Relaxed structures: I222 Ag2BaSnSe4(010) on R-3m Ba2NF(01-12)

1 cell of Ag2BaSnSe4(010) on 2 of Ba2NF(01-12), with [100] along [01-1-1]; the film is strained by −2.5% and −4.7% in the plane and +4.5% along its normal. The learned potential PET-MAD placed the film on the substrate, for up to three pairs of terminations. DFT then relaxed up to 6 Å on each side of the interface, with the rest of the substrate held and the rest of the film rigid, and the same atoms of each slab alone.

The interface (12 Ag, 34 Ba, 14 F, 14 N, 24 Se and 6 Sn atoms), relaxed in r2SCAN+rVV10:
104
Lattice="0 6.9592 0 -7.9535 0 0 0 0 60.48" pbc="T T F"
Ba -5.963 1.619 6.705
Ba -1.986 1.619 6.705
N -3.987 0.681 7.986
N -0.01 0.681 7.986
F -5.965 3.674 8.327
F -1.988 3.674 8.327
Ba -5.965 6.204 9.394
Ba -1.988 6.204 9.394
Ba -3.981 2.483 9.913
Ba -0.005 2.483 9.913
F -7.944 4.967 11.181
F -3.967 4.967 11.181
N -5.96 1.31 11.401
N -1.984 1.31 11.401
Ba -3.977 0.239 12.903
Ba 0 0.239 12.903
Ba -5.965 3.454 12.996
Ba -1.988 3.454 12.996
N -3.977 2.414 14.575
N 0 2.414 14.575
F -5.965 5.894 14.575
F -1.988 5.894 14.575
Ba -5.965 1.375 16.154
Ba -1.988 1.375 16.154
Ba -3.977 4.59 16.247
Ba 0 4.59 16.247
F -3.977 0.071 17.826
F 0 0.071 17.826
N -5.965 3.55 17.826
N -1.988 3.55 17.826
Ba -3.977 2.511 19.406
Ba 0 2.511 19.406
Ba -5.965 5.726 19.498
Ba -1.988 5.726 19.498
F -5.965 1.207 21.077
F -1.988 1.207 21.077
N -3.977 4.687 21.077
N 0 4.687 21.077
Ba -5.965 3.647 22.657
Ba -1.988 3.647 22.657
Ba -3.977 6.862 22.749
Ba 0 6.862 22.749
N -5.953 5.815 24.22
N -1.981 5.811 24.193
F -0.001 2.171 24.438
F -3.967 2.124 24.475
Ba -7.944 4.635 25.767
Ba -3.932 4.619 25.755
Ba -5.934 0.929 26.308
Ba -2.003 0.968 26.294
F -5.95 3.467 27.158
F -1.951 3.514 27.254
N -0.017 6.411 27.547
N -3.93 6.437 27.571
Ba -5.853 5.399 28.979
Ba -1.981 5.534 29.029
Se -7.524 0.743 30.612
Se -3.852 3.499 30.964
Sn -5.69 2.048 32.291
Ag -7.201 5.908 32.401
Ag -4.204 5.385 32.632
Ba -1.597 2.133 32.85
Se -6.931 3.837 33.845
Se -4.226 0.585 33.961
Se -0.12 0.128 34.991
Se -3.017 4.164 35.01
Ag -3.074 2.093 36.448
Ag -0.094 2.174 36.458
Ba -5.546 5.623 36.471
Sn -1.561 5.618 36.499
Se -2.977 0.115 38.01
Se -0.144 4.158 38.012
Se -6.953 0.704 38.864
Se -4.122 3.572 38.863
Sn -5.535 2.137 40.403
Ba -1.562 2.137 40.397
Ag -7.003 5.626 40.385
Ag -4.07 5.609 40.382
Se -4.121 0.679 41.918
Se -6.954 3.594 41.917
Se -0.145 0.092 42.769
Se -2.976 4.183 42.77
Ag -3.026 2.147 44.292
Ag -0.093 2.129 44.289
Ba -5.538 5.617 44.303
Sn -1.558 5.617 44.309
Se -2.977 0.115 45.823
Se -0.144 4.158 45.825
Se -6.953 0.704 46.677
Se -4.122 3.572 46.676
Sn -5.535 2.137 48.215
Ba -1.562 2.137 48.209
Ag -7.003 5.626 48.198
Ag -4.07 5.609 48.195
Se -4.109 0.674 49.707
Se -6.971 3.597 49.706
Se -0.197 0.17 50.712
Se -2.928 4.106 50.709
Ba -5.544 5.609 51.979
Ag -3.014 1.981 52.092
Ag -0.115 2.297 52.09
Sn -1.567 5.623 52.284
Se -3.128 0.049 53.707
Se -0.012 4.229 53.706

The strained slab of I222 Ag2BaSnSe4(010) alone (12 Ag, 6 Ba, 24 Se and 6 Sn atoms), relaxed in r2SCAN+rVV10:
48
Lattice="0 6.9592 0 -7.9535 0 0 0 0 35.84" pbc="T T F"
Se -7.116 0.715 6.536
Se -3.981 3.477 6.535
Sn -5.548 2.096 7.947
Ag -4.107 5.388 8.172
Ag -6.994 5.766 8.175
Ba -1.572 2.095 8.295
Se -4.2 0.569 9.521
Se -6.898 3.623 9.521
Se -0.157 0.069 10.578
Se -2.986 4.123 10.578
Ag -3.062 2.049 12.013
Ag -0.081 2.146 12.01
Ba -5.549 5.575 12.059
Sn -1.571 5.574 12.096
Se -2.988 0.073 13.591
Se -0.155 4.117 13.593
Se -6.964 0.662 14.444
Se -4.133 3.53 14.443
Sn -5.546 2.096 15.983
Ba -1.573 2.096 15.977
Ag -7.014 5.585 15.966
Ag -4.081 5.567 15.963
Se -4.132 0.637 17.499
Se -6.965 3.553 17.497
Se -0.156 0.051 18.35
Se -2.987 4.142 18.351
Ag -3.037 2.106 19.872
Ag -0.104 2.088 19.869
Ba -5.55 5.575 19.884
Sn -1.57 5.576 19.89
Se -2.988 0.073 21.404
Se -0.155 4.117 21.405
Se -6.964 0.662 22.257
Se -4.133 3.53 22.256
Sn -5.546 2.096 23.796
Ba -1.573 2.096 23.79
Ag -7.014 5.585 23.779
Ag -4.081 5.567 23.776
Se -4.12 0.633 25.288
Se -6.982 3.556 25.286
Se -0.208 0.129 26.292
Se -2.939 4.064 26.289
Ba -5.555 5.568 27.559
Ag -3.026 1.94 27.673
Ag -0.127 2.256 27.671
Sn -1.578 5.582 27.865
Se -3.139 0.007 29.287
Se -0.024 4.188 29.287
